Relaxed structures: F-43m BP(110) on P-4m2 AlInP2(112) [zincblende (110)]

3 cells of BP(110) on 1 of AlInP2(112), with [1-1-2] along [1-10]; the film is strained by +2.3% and +2.0% in the plane and −0.5% along its normal. The learned potential PET-MAD placed the film on the substrate, for up to three pairs of terminations. DFT then relaxed up to 6 Å on each side of the interface, with the rest of the substrate held and the rest of the film rigid, and the same atoms of each slab alone.

The strained slab of F-43m BP(110) alone (42 B and 42 P atoms), relaxed in r2SCAN+rVV10:
84
Lattice="5.6563 0 0 0 8.0216 0 0 0 34.56" pbc="T T F"
P 2.274 2.107 6.838
P 0.389 4.78 6.838
P 4.16 7.454 6.838
B 3.979 1.309 7.289
B 2.094 3.983 7.289
B 0.208 6.656 7.289
B 1.344 1.443 8.512
P 5.157 2.143 8.511
B 5.115 4.117 8.512
P 3.271 4.816 8.512
B 3.229 6.791 8.512
P 1.386 7.49 8.512
B 4.167 1.439 10.116
P 2.293 2.117 10.106
B 2.281 4.113 10.116
P 0.407 4.79 10.106
B 0.395 6.787 10.116
P 4.178 7.464 10.106
B 1.346 1.444 11.705
P 5.123 2.117 11.705
B 5.117 4.117 11.705
P 3.238 4.791 11.705
B 3.231 6.791 11.705
P 1.352 7.465 11.705
B 4.17 1.442 13.3
P 2.293 2.116 13.299
B 2.285 4.115 13.3
P 0.407 4.79 13.299
B 0.4 6.789 13.3
P 4.178 7.464 13.299
B 1.342 1.442 14.892
P 5.121 2.116 14.892
B 5.113 4.115 14.892
P 3.236 4.79 14.892
B 3.228 6.789 14.892
P 1.35 7.464 14.892
B 4.17 1.442 16.484
P 2.293 2.116 16.484
B 2.285 4.115 16.484
P 0.407 4.79 16.484
B 0.4 6.789 16.484
P 4.178 7.464 16.484
B 1.342 1.442 18.076
P 5.121 2.116 18.076
B 5.113 4.115 18.076
P 3.236 4.79 18.076
B 3.228 6.789 18.076
P 1.35 7.464 18.076
B 4.17 1.442 19.669
P 2.293 2.116 19.668
B 2.285 4.115 19.669
P 0.407 4.79 19.668
B 0.4 6.789 19.669
P 4.178 7.464 19.668
B 1.342 1.442 21.261
P 5.121 2.116 21.261
B 5.113 4.115 21.261
P 3.236 4.79 21.261
B 3.228 6.789 21.261
P 1.35 7.464 21.261
B 4.17 1.442 22.853
P 2.293 2.116 22.853
B 2.285 4.115 22.853
P 0.407 4.79 22.853
B 0.4 6.789 22.853
P 4.178 7.464 22.853
B 1.34 1.438 24.44
P 5.12 2.114 24.444
B 5.111 4.111 24.44
P 3.235 4.787 24.444
B 3.226 6.785 24.44
P 1.349 7.461 24.444
P 2.332 2.141 26.04
P 0.446 4.815 26.04
P 4.217 7.489 26.04
B 4.178 1.444 26.05
B 2.292 4.118 26.05
B 0.407 6.792 26.05
B 1.164 1.312 27.276
B 4.935 3.985 27.276
B 3.049 6.659 27.276
P 5.113 2.106 27.725
P 3.228 4.78 27.725
P 1.342 7.454 27.725
